Relaxed structures: Ag(111) on SrO-ended SrTiO3(001) (cubic perovskite structure)

The metal film is strained to fit the substrate, and the learned potential PET-MAD placed it. DFT then relaxed the substrate's upper half and the film's two nearest planes, with the rest of the film rigid.

The substrate's slab alone (54 O, 18 Sr and 18 Ti atoms), relaxed in r2SCAN+rVV10:
90
Lattice="3.8971 7.7941 0 -7.7941 7.7941 0 0 0 30.7288" pbc="T T F"
O -0.046 1.911 5.501
O -1.991 3.857 5.5
O 1.906 3.857 5.5
O -3.943 5.808 5.501
O -0.046 5.808 5.501
O -5.888 7.754 5.5
O -1.991 7.754 5.5
O 1.906 7.754 5.5
O -3.943 9.705 5.501
O -0.046 9.705 5.501
O -1.991 11.651 5.5
O -3.943 13.602 5.501
Ti -1.901 1.997 5.595
Ti -5.798 5.894 5.595
Ti -1.901 5.894 5.595
Ti 1.996 5.894 5.595
Ti -5.798 9.791 5.595
Ti -1.901 9.791 5.595
Sr -3.884 3.912 7.338
Sr 0.014 3.912 7.338
Sr -7.781 7.809 7.338
Sr -3.884 7.809 7.338
Sr 0.014 7.809 7.338
Sr -3.884 11.706 7.338
O -1.96 5.836 7.431
O 1.937 5.836 7.431
O -5.857 9.733 7.431
O -1.96 9.733 7.431
O 1.937 9.734 7.431
O -1.96 13.63 7.431
Ti -1.949 1.949 9.406
O 0 1.949 9.406
O -1.949 3.897 9.406
O 1.949 3.897 9.406
Ti -5.846 5.846 9.406
O -3.897 5.846 9.406
Ti -1.949 5.846 9.406
O 0 5.846 9.406
Ti 1.949 5.846 9.406
O -5.846 7.794 9.406
O -1.949 7.794 9.406
O 1.949 7.794 9.406
Ti -5.846 9.743 9.406
O -3.897 9.743 9.406
Ti -1.949 9.743 9.406
O 0 9.743 9.406
O -1.949 11.691 9.406
O -3.897 13.64 9.406
Sr -0.001 3.896 11.269
O -1.95 5.845 11.323
O 1.948 5.845 11.323
Sr -3.898 7.793 11.269
Sr -0.001 7.793 11.269
Sr 3.896 7.793 11.269
O -5.846 9.742 11.323
O -1.95 9.742 11.323
O 1.948 9.742 11.323
Sr -3.898 11.69 11.269
Sr -0.001 11.69 11.269
O -1.949 13.639 11.323
O -0.001 1.948 13.283
O -1.949 3.897 13.283
O 1.948 3.897 13.283
O -3.898 5.845 13.283
Ti -1.949 5.845 13.334
O -0.001 5.845 13.283
Ti 1.948 5.845 13.334
O -5.846 7.794 13.283
O -1.949 7.794 13.283
O 1.948 7.794 13.283
Ti -5.846 9.742 13.334
O -3.898 9.742 13.283
Ti -1.949 9.742 13.334
O -0.001 9.742 13.283
Ti 1.948 9.742 13.334
O -1.949 11.691 13.283
O -3.898 13.639 13.283
Ti -1.949 13.639 13.334
Sr -0.001 3.896 15.027
Sr -3.898 7.793 15.027
Sr -0.001 7.793 15.027
Sr 3.896 7.793 15.027
Sr -3.898 11.69 15.027
Sr -0.001 11.69 15.027
O -1.949 1.948 15.232
O -5.846 5.845 15.232
O -1.949 5.846 15.232
O 1.948 5.846 15.232
O -5.846 9.743 15.232
O -1.949 9.743 15.232

The strained film alone (48 Ag atoms), relaxed in r2SCAN+rVV10:
48
Lattice="3.8971 7.7941 0 -7.7941 7.7941 0 0 0 30.7288" pbc="T T F"
Ag 0.066 0.356 17.644
Ag -1.558 2.954 17.644
Ag 1.365 2.954 17.644
Ag -3.181 5.552 17.644
Ag -0.258 5.552 17.644
Ag 2.664 5.552 17.644
Ag -4.805 8.15 17.644
Ag -1.882 8.15 17.644
Ag 1.041 8.15 17.644
Ag -3.506 10.748 17.644
Ag -0.583 10.748 17.644
Ag -2.207 13.346 17.644
Ag -0.12 2.047 19.929
Ag -1.743 4.645 19.929
Ag 1.179 4.645 19.929
Ag -6.29 7.243 19.929
Ag -3.367 7.243 19.929
Ag -0.444 7.243 19.929
Ag 2.478 7.243 19.929
Ag -4.991 9.841 19.929
Ag -2.068 9.841 19.929
Ag 0.855 9.841 19.929
Ag -3.692 12.439 19.929
Ag -0.769 12.439 19.929
Ag -3.221 3.731 22.208
Ag -0.298 3.731 22.208
Ag -4.845 6.329 22.208
Ag -1.922 6.329 22.208
Ag 1.001 6.329 22.208
Ag -6.469 8.927 22.208
Ag -3.546 8.927 22.208
Ag -0.623 8.927 22.208
Ag 2.3 8.927 22.208
Ag -5.17 11.525 22.208
Ag -2.247 11.525 22.208
Ag -3.87 14.123 22.208
Ag -0.082 0.267 24.561
Ag -1.705 2.865 24.561
Ag 1.217 2.865 24.561
Ag -3.329 5.463 24.561
Ag -0.406 5.463 24.561
Ag 2.516 5.463 24.561
Ag -4.953 8.061 24.561
Ag -2.03 8.061 24.561
Ag 0.893 8.061 24.561
Ag -3.654 10.659 24.561
Ag -0.731 10.659 24.561
Ag -2.355 13.257 24.561
